Relaxed structures: amorphous SiO2/HfO2 with an oxide layer of 75% Tb and 25% W

Each slab has the added oxide between SiO2 below and HfO2 above. Learned potentials melted, quenched and relaxed it. DFT then relaxed only its middle, for up to 12 steps.

A slab (Hf24O111Si24Tb6W2), relaxed in r2SCAN:
167
Lattice="10.5 0 0 0 10.5 0 0 0 30" pbc="T T F"
O 7.487 4.775 5.349
O 4.785 4.361 5.458
O 6.222 2.207 5.621
O 2.153 3.563 5.818
O 9.976 4.324 5.782
O 9.567 6.902 5.814
Si 6.265 3.812 5.907
O 1.538 8.068 6.034
O 0.274 1.742 6.108
Si 8.825 5.439 6.112
O 9.984 9.557 6.203
O 6.051 10.086 6.181
O 8.296 1.01 6.275
Si 3.409 4.463 6.341
Si 0.625 3.317 6.352
O 2.889 5.972 6.363
O 4.306 8.141 6.438
Si 6.728 1.001 6.605
Si 10.488 8.053 6.552
Si 9.77 0.587 6.695
Si 2.859 7.511 6.803
Si 5.507 8.925 7.184
O 6.395 3.799 7.528
O 8.242 5.737 7.598
O 6.797 7.999 7.622
O 0.604 3.731 7.906
O 3.838 4.085 7.875
O 6.477 1.127 8.233
O 0.049 7.833 8.204
O 9.853 0.628 8.302
Si 7.15 6.618 8.415
O 2.609 7.785 8.386
Si 5.287 4.387 8.537
O 4.895 9.647 8.502
O 5.663 5.964 8.603
Si 1.295 8.296 9.188
Si 5.561 0.374 9.373
O 1.303 9.916 9.449
Si 0.459 3.647 9.51
Si 0.146 0.557 9.674
O 9.485 4.28 9.826
O 7.958 6.649 9.844
O 5.166 3.659 9.934
O 0.63 2.068 10.006
O 1.601 4.47 10.226
O 4.23 0.763 10.332
O 6.68 0.253 10.557
Si 8.568 5.342 10.623
O 1.384 7.622 10.674
O 9.658 0.018 10.826
Tb 3.475 4.195 11.094
O 7.27 4.553 11.151
O 3.601 6.338 11.694
O 3.385 9.011 11.651
Si 3.874 0.041 11.773
Si 2.586 7.591 11.773
O 9.393 5.783 11.961
Si 6.61 0.787 12.101
O 6.449 2.371 12.349
Si 9.438 10.295 12.401
O 2.701 0.893 12.544
Si 6.66 3.969 12.518
O 5.233 0.103 12.682
O 7.973 0.351 12.835
O 5.257 4.628 12.944
O 9.584 8.799 12.906
O 0.125 0.671 13.139
O 2.593 4.005 13.162
O 2.092 7.38 13.343
Si 9.297 5.02 13.378
O 10.408 3.809 13.497
O 7.849 4.313 13.62
Si 1.603 0.748 13.743
Tb 3.672 5.728 13.964
Si 1.369 3.683 14.139
Tb 0.311 8.127 14.424
O 9.599 6.081 14.551
O 1.631 2.139 14.694
O 1.953 10.126 14.854
O 1.579 4.809 15.299
O 5.97 4.054 15.745
O 9.859 10.441 15.804
O 7.772 2.03 16.095
O 4.843 1.531 16.261
O 3.821 5.875 16.361
O 10.256 7.642 16.503
O 7.003 6.81 16.567
Tb 2.547 0.941 16.705
Tb 8.984 5.763 16.674
W 6.101 2.618 16.801
O 7.282 9.961 16.765
W 8.684 0.569 16.899
Hf 2.088 5.069 17.228
Hf 5.617 5.611 17.244
O 2.589 3.086 17.365
O 0.106 4.558 17.8
O 7.414 4.429 17.962
O 9.693 1.564 18.131
O 5.043 3.722 18.093
Tb 7.167 8.322 18.239
O 1.523 9.91 18.188
O 1.727 6.884 18.278
Hf 0.237 8.317 18.255
O 6.73 1.748 18.493
O 9.049 9.769 18.594
O 3.619 0.959 18.738
O 9.009 6.97 18.669
O 5.541 6.7 18.898
Hf 3.394 2.924 19.295
O 2.347 4.713 19.35
O 5.528 9.331 19.37
Hf 0.232 3.764 19.608
Hf 7.014 3.71 19.767
O 1.509 2.288 19.875
Hf 5.587 0.7 20.02
Hf 9.227 0.817 20.038
O 8.899 2.893 20.087
Hf 2.26 10.208 20.082
O 3.155 8.366 20.184
O 5.194 2.739 20.323
Hf 2.086 6.596 20.311
O 0.364 7.933 20.308
Hf 5.2 7.685 20.648
O 7.303 7.912 20.614
Hf 8.998 6.969 20.68
O 7.628 5.289 20.828
O 0.257 5.406 20.831
O 0.378 0.125 20.874
O 7.43 0.443 20.852
O 3.901 0.307 21.045
O 3.935 6.071 20.997
O 2.143 3.921 22.58
O 5.646 3.918 22.579
O 9.14 3.92 22.578
O 2.147 9.171 22.584
O 5.641 9.169 22.578
O 9.142 9.169 22.581
O 2.143 1.199 22.776
O 5.641 1.197 22.777
O 9.143 1.196 22.775
O 2.144 6.449 22.775
O 5.643 6.446 22.773
O 9.144 6.448 22.775
Hf 0.393 0.086 23.066
Hf 3.892 0.084 23.066
Hf 7.391 0.085 23.063
Hf 0.393 5.336 23.062
Hf 3.893 5.335 23.061
Hf 7.392 5.335 23.061
Hf 2.143 2.672 24.165
Hf 5.642 2.672 24.166
Hf 9.142 2.672 24.163
Hf 2.145 7.92 24.167
Hf 5.643 7.921 24.163
Hf 9.143 7.921 24.166
O 0.39 3.968 24.536
O 3.894 3.967 24.537
O 7.393 3.969 24.539
O 0.392 9.217 24.541
O 3.896 9.216 24.543
O 7.39 9.218 24.538
O 0.392 1.527 24.59
O 3.891 1.525 24.592
O 7.393 1.526 24.587
O 0.394 6.775 24.589
O 3.894 6.773 24.588
O 7.394 6.775 24.587

A slab (Hf24O111Si24Tb6W2), relaxed in r2SCAN:
167
Lattice="10.5 0 0 0 10.5 0 0 0 29" pbc="T T F"
O 8.751 1.072 5.134
O 0.899 1.515 5.251
O 9.747 3.645 5.342
O 7.981 8.925 5.412
O 6.188 0.344 5.612
O 9.071 6.394 5.618
O 3.649 1.097 5.666
Si 9.928 2.061 5.722
Si 7.746 10.481 5.851
O 7.373 4.471 5.991
Si 8.949 4.845 6.123
Si 2.13 1.106 6.25
Si 8.864 7.868 6.293
O 10.311 8.581 6.372
Si 5.07 1.144 6.464
O 5.533 2.681 6.631
O 1.906 10.106 6.826
Si 6.373 3.944 7.141
O 9.815 1.931 7.351
O 2.064 2.247 7.383
O 8.029 0.079 7.457
O 5.334 5.141 7.482
Si 0.784 9.171 7.509
O 9.45 4.824 7.68
O 8.181 7.773 7.778
O 4.922 0.519 7.965
O 1.421 7.861 8.195
Si 9.256 0.728 8.29
O 7.304 3.575 8.435
O 10.433 10.126 8.522
O 3.167 4.187 8.631
Si 2.384 2.801 8.846
Si 4.35 5.271 8.751
O 3.718 6.763 8.83
Si 8.496 4.535 8.984
Si 2.283 7.263 9.393
Si 8.14 7.444 9.356
O 7.805 5.877 9.517
Si 4.685 0.843 9.556
O 3.462 1.893 9.628
O 0.993 2.781 9.636
O 9.028 1.4 9.713
O 1.497 5.965 10.009
O 9.593 7.728 10.034
O 7.001 8.24 10.205
O 6.031 1.386 10.304
Si 10.076 2.497 10.312
O 9.278 3.9 10.255
O 5.01 5.1 10.253
O 4.216 10.052 10.404
O 2.342 8.356 10.569
Si 2.991 9.608 11.392
O 1.863 0.312 11.458
Si 1.543 5.806 11.622
Si 9.877 7.953 11.627
Si 6.609 1.147 11.825
O 10.344 1.85 11.782
Si 4.404 5.115 11.755
Si 7.125 8.597 11.804
O 10.262 9.494 11.841
O 7.338 10.191 11.911
O 3.12 6.093 12.016
O 1.31 4.278 12.138
O 3.986 3.611 12.196
O 0.438 6.861 12.194
Si 0.477 0.359 12.281
O 8.43 7.782 12.344
O 7.544 2.327 12.436
O 5.891 8.133 12.749
O 5.412 1.166 12.908
O 5.534 5.54 12.885
O 3.372 9.289 12.89
W 2.381 3.271 13.485
O 2.778 1.586 13.655
O 0.183 0.631 13.841
Tb 9.365 2.733 13.762
Si 5.7 6.928 13.846
Tb 5.815 3.25 13.943
Tb 4.422 10.463 14.377
O 0.925 3.325 14.522
O 7.886 4.107 14.536
O 3.512 4.05 14.618
O 0.98 6.01 14.768
O 7.003 6.781 14.762
O 4.454 7.023 14.856
O 10.051 8.55 14.912
O 5.133 1.876 15.528
O 9.097 1.966 15.787
W 0.324 7.242 15.827
O 5.612 9.311 15.777
Tb 10.223 0.072 15.933
Tb 3.058 5.783 15.896
Hf 7.528 5.349 16.017
O 5.715 4.425 16.105
O 2.025 8.052 16.117
O 9.229 6.553 16.523
Hf 5.167 2.817 17.25
Hf 5.327 8.182 17.247
O 3.275 4.119 17.497
O 1.029 6.298 17.573
O 6.793 6.67 17.649
O 8.755 0.096 17.697
O 0.525 1.287 17.659
Hf 8.892 2.405 17.708
O 0.174 8.855 17.691
O 3.531 1.613 17.846
O 7.947 4.278 17.85
O 3.778 6.742 17.783
O 6.887 1.893 17.931
O 3.817 9.264 18.099
O 10.473 3.758 18.23
Hf 2.098 8.092 18.234
Tb 8.541 8.159 18.157
Hf 1.845 2.798 18.274
O 6.543 9.16 18.5
O 5.395 4.132 19.091
Hf 7.25 0.33 19.301
Hf 3.759 5.335 19.305
Hf 0.341 5.42 19.302
Hf 6.962 5.417 19.297
Hf 10.472 10.49 19.317
Hf 3.544 0.298 19.368
O 8.948 6.377 19.637
O 1.8 9.565 19.573
O 8.998 1.604 19.746
O 2.002 4.243 19.7
O 1.954 6.775 19.826
O 5.375 1.046 19.854
O 1.911 1.549 19.857
O 5.383 6.598 19.878
O 8.912 9.395 19.902
O 0.168 0.267 21.467
O 3.669 0.262 21.465
O 7.173 0.261 21.466
O 0.175 5.518 21.472
O 3.667 5.51 21.47
O 7.168 5.512 21.468
O 0.17 2.795 21.658
O 3.67 2.788 21.662
O 7.172 2.788 21.661
O 0.172 8.043 21.661
O 3.67 8.037 21.664
O 7.172 8.038 21.662
Hf 1.918 1.677 21.948
Hf 5.42 1.675 21.949
Hf 8.922 1.675 21.951
Hf 1.92 6.925 21.956
Hf 5.42 6.924 21.953
Hf 8.922 6.926 21.952
Hf 3.671 9.511 23.05
Hf 0.171 4.261 23.053
Hf 3.669 4.26 23.053
Hf 7.171 4.259 23.051
Hf 0.171 9.513 23.051
Hf 7.172 9.511 23.051
O 1.919 0.305 23.42
O 5.42 0.303 23.422
O 8.919 0.304 23.426
O 1.921 5.554 23.432
O 5.419 5.553 23.425
O 8.918 5.553 23.423
O 1.918 3.111 23.477
O 5.421 3.111 23.476
O 8.922 3.112 23.479
O 1.921 8.365 23.48
O 5.421 8.362 23.476
O 8.922 8.362 23.479

A slab (Hf24O111Si24Tb6W2), relaxed in r2SCAN:
167
Lattice="10.5 0 0 0 10.5 0 0 0 30" pbc="T T F"
O 8.5 3.417 5.037
O 6.526 1.433 5.555
Si 7.221 2.867 5.956
O 3.839 0.305 6.125
O 5.876 3.805 6.169
Si 9.366 3.855 6.426
Si 5.399 0.698 6.521
O 0.466 3.497 6.646
O 9.153 5.465 6.578
O 6.089 9.77 6.789
O 1.533 9.385 6.976
Si 2.679 0.043 7.272
O 8.234 2.994 7.308
O 3.312 3.668 7.269
O 7.688 7.738 7.367
O 1.906 1.447 7.504
Si 4.943 3.433 7.48
Si 1.785 3.06 7.571
O 5.182 1.82 7.712
Si 8.811 6.591 7.699
O 10.291 7.312 7.892
Si 6.584 8.789 7.956
Si 1.046 8.331 8.155
O 2.461 7.602 8.598
O 5.242 8.067 8.579
O 3.459 9.999 8.618
O 5.672 4.279 8.659
O 8.081 5.749 8.897
O 7.314 9.8 9.005
O 1.367 3.552 9.068
Si 3.756 8.474 9.15
O 0.505 9.265 9.369
Si 6.869 4.894 9.574
O 9.46 0.613 10.057
Si 7.978 0.022 10.266
O 2.344 5.768 10.443
O 7.565 3.77 10.491
Si 1.97 4.169 10.476
Si 0.362 10.392 10.483
O 6.132 5.867 10.622
O 1.545 0.917 10.666
O 7.002 1.235 10.661
O 3.548 8.165 10.749
O 3.208 3.3 10.989
Si 7.383 2.546 11.498
Si 2.947 6.823 11.513
O 8.129 9.559 11.54
O 0.875 4.05 11.732
O 0.247 9.563 11.907
O 8.934 6.997 12.047
Si 5.832 6.419 12.079
O 6.36 7.933 12.168
Tb 2.126 2.052 12.319
O 8.792 2.436 12.295
O 4.249 6.295 12.331
Si 7.949 8.219 12.373
O 6.223 2.71 12.604
O 1.861 7.016 12.732
Tb 10.425 5.75 12.891
O 6.572 5.724 13.37
Si 0.644 9.969 13.406
O 0.116 1.036 13.6
O 3.874 1.791 13.651
O 2.24 10.185 13.69
Si 9.332 2.06 13.761
Si 5.236 2.605 13.847
O 8.123 8.581 13.988
O 4.857 4.086 14.3
O 0.283 8.712 14.373
O 8.199 1.196 14.522
O 9.829 3.374 14.548
Si 5.745 5.354 14.711
Tb 2.609 8.192 14.69
O 9.621 6.435 14.95
O 4.579 6.504 15.052
O 5.836 1.866 15.182
W 9.042 8.05 15.5
Tb 3.366 0.841 15.647
Si 7.187 1.169 15.781
O 4.227 9.254 15.909
O 6.677 5.16 16.013
O 9.338 9.839 16.148
O 1.755 2.411 16.24
O 2.379 6.825 16.447
O 1.671 9.968 16.436
O 6.684 10.289 16.405
Si 3.834 6.126 16.477
O 3.753 4.564 16.64
O 7.567 7.695 16.575
Tb 10.115 3.134 16.779
O 7.963 1.989 16.983
O 10.324 7.876 17.017
Hf 5.521 9.003 17.409
O 4.227 1.75 17.542
W 0.228 9.811 17.474
O 4.809 6.875 17.574
O 10.364 1.093 17.741
Hf 2.743 3.242 17.735
Hf 7.225 5.955 17.771
O 0.889 4.281 18.165
O 8.927 5.124 18.223
Tb 1.075 6.575 18.366
Hf 8.294 1.098 18.796
O 4.016 9.616 18.773
O 1.089 8.979 18.922
O 9.22 9.753 18.935
O 6.429 10.254 18.997
O 6.124 4.898 19.078
O 6.535 7.561 19.146
O 3.294 4.727 19.173
Hf 4.757 1.124 19.402
O 2.627 2.096 19.519
O 6.663 2.095 19.549
O 9.294 2.635 19.572
Hf 4.604 6.287 19.67
O 2.745 7.18 19.675
Hf 9.795 4.484 20.105
O 10.108 6.896 20.093
Hf 3.017 8.952 20.516
Hf 10.03 8.814 20.595
Hf 6.355 3.69 20.712
Hf 6.345 8.973 20.652
Hf 2.927 3.594 20.773
O 4.684 2.474 20.916
O 4.733 7.746 21.026
O 1.108 4.552 21.079
O 8.107 4.728 21.149
O 4.691 10.25 21.12
O 4.703 4.939 21.238
O 8.181 9.702 21.189
O 1.23 9.771 21.216
O 2.926 3.564 22.84
O 6.422 3.568 22.842
O 9.928 3.571 22.838
O 2.927 8.816 22.831
O 6.427 8.819 22.835
O 9.927 8.821 22.839
O 2.928 0.842 23.033
O 6.429 0.847 23.028
O 9.928 0.847 23.025
O 2.927 6.09 23.027
O 6.428 6.094 23.03
O 9.926 6.098 23.036
Hf 1.174 4.979 23.322
Hf 4.677 4.975 23.321
Hf 8.178 4.981 23.323
Hf 1.177 10.229 23.317
Hf 4.679 10.229 23.317
Hf 8.178 10.23 23.318
Hf 2.928 2.313 24.424
Hf 6.428 2.312 24.423
Hf 9.929 2.314 24.42
Hf 2.928 7.563 24.415
Hf 6.428 7.566 24.418
Hf 9.928 7.568 24.424
O 1.176 1.164 24.846
O 4.68 1.166 24.845
O 8.179 1.165 24.846
O 1.174 3.606 24.796
O 4.673 3.608 24.8
O 8.179 3.606 24.793
O 1.179 6.417 24.847
O 4.677 6.416 24.841
O 1.18 8.858 24.79
O 4.677 8.858 24.789
O 8.177 8.86 24.791
O 8.175 6.418 24.852

A slab (Hf24O111Si24Tb6W2), relaxed in r2SCAN:
167
Lattice="10.5 0 0 0 10.5 0 0 0 30" pbc="T T F"
O 1.021 2.878 5.505
O 8.848 3.365 5.485
O 9.662 0.844 5.635
O 8.934 8.699 5.632
O 3.728 3.622 5.67
O 1.872 5.429 5.692
O 8.555 5.945 5.714
O 5.6 1.878 5.973
Si 10.038 2.383 6.025
O 6.349 4.383 5.966
Si 2.183 3.877 6.1
Si 7.954 4.515 6.231
O 3.03 7.819 6.319
Si 5.149 3.364 6.418
Si 9.135 7.288 6.434
Si 8.817 10.15 6.367
O 4.617 9.996 6.487
O 7.244 10.468 6.484
Si 1.817 6.752 6.647
O 0.26 7.228 6.611
Si 5.798 0.552 6.863
Si 4.233 8.568 7.154
O 5.679 7.827 7.349
O 10.024 2.492 7.652
O 2.139 3.711 7.721
O 8.171 4.303 7.846
O 8.223 7.359 7.793
O 9.385 9.998 7.868
O 4.959 3.397 8.046
O 2.187 6.271 8.158
O 5.723 0.973 8.445
Si 6.803 7.678 8.518
Si 9.48 3.697 8.594
O 0.044 4.913 8.697
O 3.749 8.803 8.668
O 1.15 9.013 8.665
Si 1.66 4.864 8.753
Si 10.202 9.527 9.149
Si 5.351 2.396 9.246
O 6.541 6.369 9.522
O 6.865 8.948 9.527
Si 2.389 8.619 9.654
O 6.754 2.853 9.87
O 9.318 8.497 10.01
O 10.246 0.408 10.088
O 9.336 3.197 10.073
O 2.207 4.714 10.259
O 4.391 1.836 10.35
O 2.124 7.281 10.491
Tb 5.025 10.234 10.458
Si 7.953 3.131 10.877
O 2.748 9.651 10.874
Si 6.899 6.052 11.105
Si 8.006 8.846 11.087
Si 2.04 5.914 11.342
O 7.687 4.624 11.458
Si 9.61 0.718 11.576
O 7.765 7.306 11.631
O 8.316 1.835 11.79
O 6.664 9.694 11.77
O 5.547 5.832 11.948
O 0.527 5.816 11.99
O 9.021 9.804 12.056
O 4.27 8.057 12.168
O 0.297 1.347 12.46
Si 3.18 9.27 12.511
O 3.053 5.807 12.574
O 4.262 10.466 12.705
Si 4.481 6.591 12.913
O 2.112 8.872 13.571
W 0.237 5.195 13.718
O 0.977 3.543 13.819
Hf 6.001 10.017 13.758
Si 0.367 1.96 13.962
O 9.035 5.009 14.049
O 7.552 8.677 14.239
O 6.468 1.292 14.306
O 4.889 6.732 14.419
O 9.451 2.091 14.634
Tb 7.656 3.126 14.606
O 1.454 1.138 14.764
O 0.914 6.266 14.872
O 5.132 9.548 15.48
O 10 8.493 15.62
O 3.753 2.064 15.695
Tb 1.675 8.473 15.754
W 8.261 8.55 15.877
Si 2.34 1.459 16.106
Tb 5.535 1.237 16.435
O 7.491 7.031 16.486
Tb 5.018 7.575 16.539
O 7.684 10.111 16.524
O 7.049 3.019 16.561
O 2.923 7.006 16.684
O 2.431 10.405 16.691
O 1.562 2.416 17.143
O 1.265 8.438 18.292
O 6.381 5.09 18.418
O 6.333 8.289 18.402
O 8.988 8.337 18.378
O 6.261 1.454 18.465
O 8.901 1.639 18.518
O 1.211 5.036 18.462
O 3.728 4.959 18.499
O 8.903 4.953 18.498
O 3.842 8.529 18.495
O 3.581 1.446 18.575
Hf 7.551 3.274 18.616
Hf 2.434 3.37 18.714
Hf 2.413 6.681 18.716
Hf 7.637 6.666 18.829
Hf 2.556 10.101 18.756
Tb 7.648 10.211 18.807
O 0.869 10.46 19.755
Hf 10.316 8.484 19.902
O 0.913 3.079 19.997
Hf 5.069 4.983 20.04
Hf 10.277 4.982 19.976
Hf 4.993 1.482 20.087
Hf 10.094 1.545 20.086
Hf 5.103 8.44 20.107
O 6.179 3.233 20.171
O 0.909 6.786 20.195
O 6.088 10.206 20.34
O 3.653 6.739 20.436
O 6.239 6.707 20.366
O 8.925 6.735 20.448
O 3.644 3.242 20.486
O 8.883 3.29 20.5
O 3.586 10.186 20.523
O 9.003 10.188 20.524
O 4.802 1.485 22.175
O 10.049 1.482 22.155
O 4.799 4.983 22.174
O 10.049 4.977 22.159
O 4.802 8.479 22.174
O 10.049 8.482 22.157
O 7.521 8.478 22.349
O 2.273 1.481 22.362
O 7.52 1.478 22.359
O 2.275 4.977 22.365
O 7.52 4.979 22.352
O 2.276 8.482 22.364
Hf 8.638 3.229 22.637
Hf 8.64 6.728 22.637
Hf 8.638 10.228 22.636
Hf 3.392 3.229 22.66
Hf 3.392 6.73 22.658
Hf 3.39 10.232 22.657
Hf 0.797 1.478 23.745
Hf 0.801 4.976 23.747
Hf 0.801 8.479 23.745
Hf 6.056 1.477 23.756
Hf 6.057 4.978 23.754
Hf 6.058 8.476 23.752
O 4.762 3.233 24.134
O 10.007 3.228 24.112
O 4.761 6.73 24.134
O 10.008 6.729 24.111
O 4.761 10.232 24.129
O 10.005 10.234 24.111
O 1.949 3.226 24.181
O 7.205 3.229 24.17
O 1.947 6.729 24.174
O 7.205 6.729 24.168
O 1.946 10.229 24.178
O 7.204 10.223 24.17

A slab (Hf24O111Si24Tb6W2), relaxed in r2SCAN:
167
Lattice="10.5 0 0 0 10.5 0 0 0 30" pbc="T T F"
O 0.013 8.662 5.349
O 0.058 4.29 5.357
O 8.322 10.027 5.428
O 9.067 2.102 5.465
O 1.52 6.485 5.6
O 8.272 7.332 5.623
O 6.614 1.457 5.747
O 2.605 4.09 5.722
O 2.578 8.879 5.689
O 8.034 4.657 5.819
Si 9.26 3.594 6.026
Si 9.034 8.709 5.998
Si 8.101 0.973 6.101
Si 1.323 4.971 6.097
Si 1.286 8.006 6.077
O 4.821 10.1 6.112
O 4.25 2.17 6.206
O 4.728 7.453 6.243
O 4.949 4.838 6.545
Si 3.943 8.838 6.539
Si 5.319 1.043 6.602
Si 3.852 3.66 6.634
Si 8.076 6.075 6.626
Si 5.199 6.271 7.249
O 6.773 6.34 7.51
O 9.481 3.463 7.643
O 9.126 8.83 7.623
O 8.233 0.871 7.724
O 1.112 4.947 7.725
O 9.29 6.03 7.708
O 1.049 8.034 7.69
O 3.565 8.89 8.118
O 5.707 0.946 8.192
O 3.523 3.583 8.194
Si 10.117 4.784 8.347
Si 10.39 8.672 8.626
O 4.507 6.543 8.696
O 0.149 10.301 8.667
Si 7.152 0.854 8.943
O 1.491 1.993 8.971
Si 4.061 7.976 9.379
Si 2.756 2.917 9.452
Si 0.57 0.902 9.729
O 7.412 9.909 9.745
O 10.034 5.245 9.892
O 7.276 2.075 9.976
O 0.118 8.176 10.134
O 5.423 8.35 10.173
O 9.858 1.856 10.279
O 3.93 2.059 10.252
O 7.884 7.075 10.401
O 2.811 8.118 10.427
O 2.111 3.935 10.58
Si 6.987 8.548 10.618
Si 8.518 2.528 10.902
Si 8.872 5.83 10.917
O 1.332 10.473 10.857
Si 1.407 8.819 10.994
O 8.237 4.19 11.109
Si 4.255 2.486 11.773
O 4.793 4.051 11.789
Si 1.843 3.718 12.202
O 7.04 8.883 12.187
O 8.466 1.993 12.423
O 9.403 6.08 12.416
O 1.21 8.409 12.497
O 2.818 2.448 12.558
O 5.31 1.672 12.712
O 0.367 3.582 12.712
O 2.656 4.955 13.025
Si 4.341 4.807 13.163
Tb 8.886 4.092 13.367
O 4.691 6.356 13.353
Tb 2.422 7.22 13.738
Tb 6.024 8.053 13.946
Tb 8.496 0.411 13.98
O 3.912 8.931 13.998
O 7.531 6.226 14.128
O 4.83 3.743 14.312
O 8.758 8.66 14.347
O 6.388 0.249 14.602
W 5.655 1.961 14.586
O 7.342 2.672 14.694
W 9.062 6.921 14.787
O 0.46 6.855 14.927
O 3.842 1.018 15.04
Si 3.301 9.937 15.102
O 9.42 4.925 15.334
O 1.721 9.825 15.333
O 9.541 1.145 15.728
O 2.819 6.877 15.947
O 5.873 7.33 16.162
O 5.438 2.289 16.462
O 1.425 4.092 16.517
O 8.681 7.212 16.521
O 4.026 9.58 16.559
Tb 9.049 3.211 16.713
Hf 1.102 6.062 16.803
Tb 0.349 10.394 16.986
Hf 3.886 1.181 17.277
Hf 4.189 7.486 17.269
O 1.933 1.313 17.604
O 7.488 4.721 17.57
Hf 7.077 6.705 17.717
O 0.604 7.909 17.918
O 7.42 2.179 18.072
O 3.724 3.252 18.1
Hf 5.911 3.536 18.128
Hf 1.564 3.234 18.259
O 5.187 5.657 18.302
O 2.623 6.099 18.341
O 0.06 4.901 18.416
O 10.154 2.248 18.484
O 5.973 8.107 18.679
O 9.2 10.106 18.663
O 3.519 8.635 18.822
O 4.655 0.613 18.923
O 8.479 6.951 19.242
Hf 8.544 1.377 19.447
Hf 1.894 7.782 19.485
Hf 3.921 4.994 19.861
Hf 9.578 8.591 19.914
Hf 5.127 9.46 19.867
Hf 9.385 5.232 20.019
O 5.508 3.606 20.066
O 2.303 3.791 20.204
O 0.968 9.516 20.158
O 6.878 10.435 20.171
O 8.178 3.631 20.475
O 0.278 6.96 20.532
O 2.972 6.555 20.842
O 8.635 1.064 21.418
O 3.715 9.495 21.476
O 0.69 1.576 21.57
O 0.216 4.744 21.631
O 8.564 5.932 21.743
O 8.736 8.763 21.799
O 5.147 5.147 21.859
O 6.051 8.521 21.941
Hf 1.655 3.315 22.105
Hf 6.639 3.628 22.126
Hf 1.94 10.47 22.14
Hf 7.081 10.367 22.208
O 5.944 1.706 22.281
Hf 1.546 6.577 22.362
O 1.088 8.546 22.477
O 2.967 1.866 22.632
Hf 7.218 7.05 22.888
Hf 9.638 1.551 23.051
O 2.583 4.772 23.111
O 8.272 3.047 23.172
Hf 9.427 4.859 23.268
Hf 4.426 8.686 23.343
Hf 9.811 8.83 23.509
O 7.149 5.122 23.574
O 3.13 7.1 23.57
O 8.461 0.008 23.716
O 0.459 0.102 23.661
Hf 4.553 1.457 23.714
O 0.234 3.24 23.694
Hf 4.437 5.359 23.674
O 0.01 6.519 23.754
O 5.745 10.267 23.834
O 3.231 10.249 23.873
O 5.515 7.072 24.107
O 4.884 3.407 24.189
O 8.277 7.808 24.281
